Relaxed surfaces of GaAlSb2 (P-4m2)

Miller indices refer to the conventional cell with roughly a = 4.3 Å, c = 12.3 Å. A slab's termination, or an adsorbate's site, needn't be the most stable one. Unless it was free, the lattice is the bulk crystal's, which may come from another functional.

A (100) slab (6 Al, 6 Ga and 12 Sb atoms), relaxed in r2SCAN+rVV10 with the first 8 atoms held:
24
Lattice="4.3422 0 0 0 12.2255 0 0 0 25.1355" pbc="T T F"
Sb 0 0 11.482
Ga 2.171 1.513 11.482
Sb 0 6.113 11.482
Al 2.171 7.654 11.482
Sb 2.171 3.034 13.653
Al 0 4.571 13.653
Sb 2.171 9.191 13.653
Ga 0 10.712 13.653
Sb 0 5.924 6.873
Sb 0 12.041 6.909
Ga 2.171 1.091 7.667
Al 2.171 7.198 7.654
Al 0 4.641 9.23
Sb 2.171 3.096 9.347
Sb 2.171 9.23 9.326
Ga 0 10.765 9.254
Sb 0 0.049 15.792
Sb 0 6.158 15.809
Ga 2.171 1.576 15.889
Al 2.171 7.711 15.898
Al 0 4.129 17.487
Ga 0 10.269 17.469
Sb 2.171 2.839 18.247
Sb 2.171 9.008 18.247

A (114) slab (10 Al, 10 Ga and 20 Sb atoms), relaxed in r2SCAN+rVV10:
40
Lattice="6.1408 0 0 0 17.3292 0 0 0 22.9757" pbc="T T F"
Sb 0.081 4.302 6.873
Sb 0.11 8.654 6.912
Sb 0.088 12.95 6.925
Sb 0.063 17.265 6.884
Al 4.956 2.127 7.662
Al 4.959 6.478 7.662
Ga 4.936 10.793 7.678
Ga 4.933 15.107 7.675
Al 1.37 4.309 9.223
Al 1.363 17.282 9.23
Sb 2.911 2.129 9.314
Sb 2.925 6.476 9.328
Ga 1.377 8.633 9.267
Sb 2.922 10.789 9.349
Ga 1.37 12.941 9.273
Sb 2.91 15.107 9.334
Al 4.478 2.132 11.482
Sb 6.04 4.305 11.472
Ga 4.49 6.466 11.482
Sb 6.038 8.625 11.488
Ga 4.49 10.784 11.493
Sb 6.04 12.945 11.503
Al 4.478 15.118 11.494
Sb 6.042 17.29 11.488
Sb 2.91 2.143 13.641
Sb 2.922 6.461 13.626
Sb 2.925 10.774 13.648
Ga 1.37 4.309 13.703
Ga 1.377 8.617 13.709
Sb 2.911 15.121 13.662
Al 1.363 17.297 13.746
Al 1.37 12.941 13.753
Ga 4.933 2.143 15.301
Ga 4.936 6.457 15.298
Al 4.959 10.772 15.313
Al 4.956 15.122 15.314
Sb 0.088 4.3 16.051
Sb 0.11 8.596 16.063
Sb 0.081 12.948 16.102
Sb 0.063 17.314 16.091

A (001) slab (4 Al, 4 Ga and 8 Sb atoms), relaxed in r2SCAN+rVV10 with the first 6 atoms held:
16
Lattice="6.1408 0 0 0 6.1408 0 0 0 26.5055" pbc="T T F"
Sb 3.07 0 11.688
Sb 0 3.07 11.688
Al 4.606 1.535 13.225
Al 1.535 4.606 13.225
Sb 0 0 14.766
Sb 3.07 3.07 14.766
Ga 4.606 1.535 8.412
Sb 2.841 3.3 8.509
Sb 0.229 5.911 8.509
Ga 1.535 1.535 10.136
Ga 4.606 4.606 10.136
Al 1.535 1.535 16.334
Al 4.606 4.606 16.334
Sb 3.298 0.228 17.975
Sb 5.913 2.843 17.975
Ga 1.535 4.606 18.025

A (113) slab (20 Al, 20 Ga and 40 Sb atoms), relaxed in r2SCAN+rVV10:
80
Lattice="6.1408 0 0 0 30.6144 0 0 0 26.5414" pbc="T T F"
Sb 6.111 0.72 7.529
Sb 5.464 5.523 7.468
Sb 3.294 16.063 7.477
Sb 3.373 11.687 7.942
Sb 6.125 26.901 8.069
Al 4.855 2.993 8.158
Ga 2.046 13.977 8.476
Al 2.484 18.474 8.457
Ga 4.876 29.183 8.555
Sb 5.976 22.458 8.657
Ga 2.195 9.552 8.918
Sb 3.323 7.024 8.981
Ga 4.818 24.795 9.075
Al 4.285 20.374 9.264
Al 1.292 5.27 9.362
Sb 0.025 18.439 9.586
Al 1.31 0.858 9.843
Sb 2.79 3.07 9.765
Al 4.653 16.237 9.762
Sb 0.018 14.053 10.153
Sb 2.861 29.346 10.231
Ga 4.699 11.843 10.267
Ga 1.32 27.151 10.372
Sb 0.105 9.642 10.632
Sb 2.784 24.97 10.735
Ga 1.182 22.792 10.983
Ga 4.674 7.545 11.209
Sb 2.9 20.808 11.514
Sb 0.012 5.446 11.668
Al 4.504 3.344 11.866
Al 1.372 18.681 11.87
Sb 3.028 16.539 11.95
Sb 6.042 1.173 12.088
Al 1.53 14.364 12.324
Sb 3.126 12.186 12.433
Al 4.454 29.64 12.378
Sb 5.944 27.453 12.54
Ga 1.601 10.072 12.794
Ga 4.381 25.283 12.872
Sb 3.074 7.917 13.271
Sb 5.982 23.224 13.271
Ga 1.601 5.762 13.747
Ga 4.381 21.164 13.669
Sb 5.944 18.995 14.002
Sb 3.126 3.647 14.108
Al 1.53 1.469 14.218
Al 4.454 16.808 14.163
Sb 6.042 14.66 14.453
Sb 3.028 29.908 14.591
Al 4.504 12.489 14.676
Al 1.372 27.767 14.672
Sb 0.012 10.387 14.874
Sb 2.9 25.64 15.027
Ga 4.674 8.289 15.332
Ga 1.182 23.656 15.558
Sb 2.784 21.478 15.807
Sb 0.105 6.191 15.909
Ga 1.32 19.297 16.169
Ga 4.699 3.99 16.274
Sb 2.861 17.102 16.311
Sb 0.018 1.78 16.388
Al 1.31 14.975 16.698
Sb 2.79 12.763 16.776
Al 4.653 30.211 16.779
Sb 0.025 28.009 16.955
Al 1.292 10.563 17.179
Al 4.285 26.074 17.277
Ga 4.818 21.652 17.466
Ga 2.195 6.281 17.623
Sb 3.323 8.809 17.56
Sb 5.976 23.99 17.885
Ga 4.876 17.265 17.986
Ga 2.046 1.856 18.066
Al 2.484 27.974 18.085
Al 4.855 12.84 18.384
Sb 6.125 19.547 18.472
Sb 3.373 4.146 18.599
Sb 6.111 15.113 19.012
Sb 5.464 10.31 19.073
Sb 3.294 30.385 19.065
